Relaxed point defects in ScZr3O (Pm-3m)

Each is one defect in a periodic cell, named by the atoms that it adds and removes. Nearby atoms may have rearranged, and its site needn't be the most stable one. Unless it was free, the lattice is the bulk crystal's, which may come from another functional.

One interstitial Si atom (O16Sc16SiZr48), relaxed in r2SCAN with the lattice free:
81
Lattice="9.1559 0 9.0966 0 9.1559 9.0966 -18.3118 -18.3118 -18.1932" pbc="T T T"
Zr -15.992 -15.995 -13.621
Sc -13.732 -13.735 -13.643
Zr -13.732 -16.014 -11.375
Zr -16.012 -13.735 -11.375
Zr -11.453 -13.735 -11.375
Zr -13.732 -11.455 -11.375
O -11.447 -11.45 -11.363
Zr -11.473 -15.995 -9.129
Sc -13.732 -13.735 -9.107
Zr -15.992 -11.475 -9.129
Zr -11.442 -11.444 -9.104
Zr -9.155 -15.808 -6.827
Zr -11.469 -13.707 -6.827
Zr -13.705 -11.471 -6.827
O -11.432 -11.434 -6.827
Zr -9.155 -11.445 -6.827
O -6.877 -11.434 -6.827
Zr -15.805 -9.157 -6.827
Zr -11.443 -9.157 -6.827
O -11.432 -6.879 -6.827
O -6.877 -6.879 -6.827
Sc -9.155 -13.711 -4.537
Zr -11.442 -11.444 -4.55
Zr -6.867 -11.444 -4.55
Sc -13.708 -9.157 -4.537
Sc -9.155 -9.157 -4.541
Sc -4.601 -9.157 -4.537
Zr -11.442 -6.87 -4.55
Zr -6.867 -6.87 -4.55
Sc -9.155 -4.603 -4.537
Sc -4.577 -4.579 -4.546
O -6.862 -11.45 -2.291
Zr -6.855 -9.157 -2.286
Zr -2.299 -9.157 -2.271
O -11.447 -6.864 -2.291
Zr -9.155 -6.857 -2.286
O -6.862 -6.864 -2.291
Zr -4.577 -6.859 -2.278
O -2.292 -6.864 -2.266
Zr -6.856 -4.579 -2.278
Zr -2.297 -4.579 -2.278
Zr -9.155 -2.301 -2.271
O -6.862 -2.294 -2.266
Zr -4.577 -2.299 -2.278
Sc -9.155 -9.157 -0.235
Sc -4.553 -9.157 -0.02
Zr -2.286 -6.87 -0.007
Zr -6.837 -6.839 -0.032
Sc -9.155 -4.555 -0.02
Sc -4.577 -4.579 -0.01
Zr -6.867 -2.288 -0.007
Zr -2.317 -2.319 -0.032
Zr 0.001 -6.869 2.27
O -6.835 -6.837 2.27
Zr -4.549 -6.842 2.27
Zr -6.84 -4.551 2.27
Zr -2.313 -4.606 2.27
Zr 0.001 -2.506 2.27
Zr -4.604 -2.315 2.27
O -2.319 -2.321 2.27
Zr -6.866 -0.001 2.27
Zr -2.504 -0.001 2.27
Si 0.001 -0.001 2.27
Zr -2.317 -2.319 4.572
Zr 2.319 -2.319 4.572
Zr -2.317 2.317 4.572
Sc 0.001 -0.001 4.774
Zr 2.301 -0.001 6.826
Zr 0.001 2.299 6.826
O 2.294 2.292 6.83
Zr 0.001 6.855 6.811
Sc 0.001 -0.001 9.081
Sc 4.555 -0.001 9.077
Zr 2.288 2.286 9.089
Sc 0.001 4.553 9.077
Zr 4.552 2.314 11.367
O 6.837 2.319 11.367
Zr 2.316 4.55 11.367
O 2.321 6.835 11.367
O 6.864 6.862 15.903
Zr 6.857 9.155 15.907
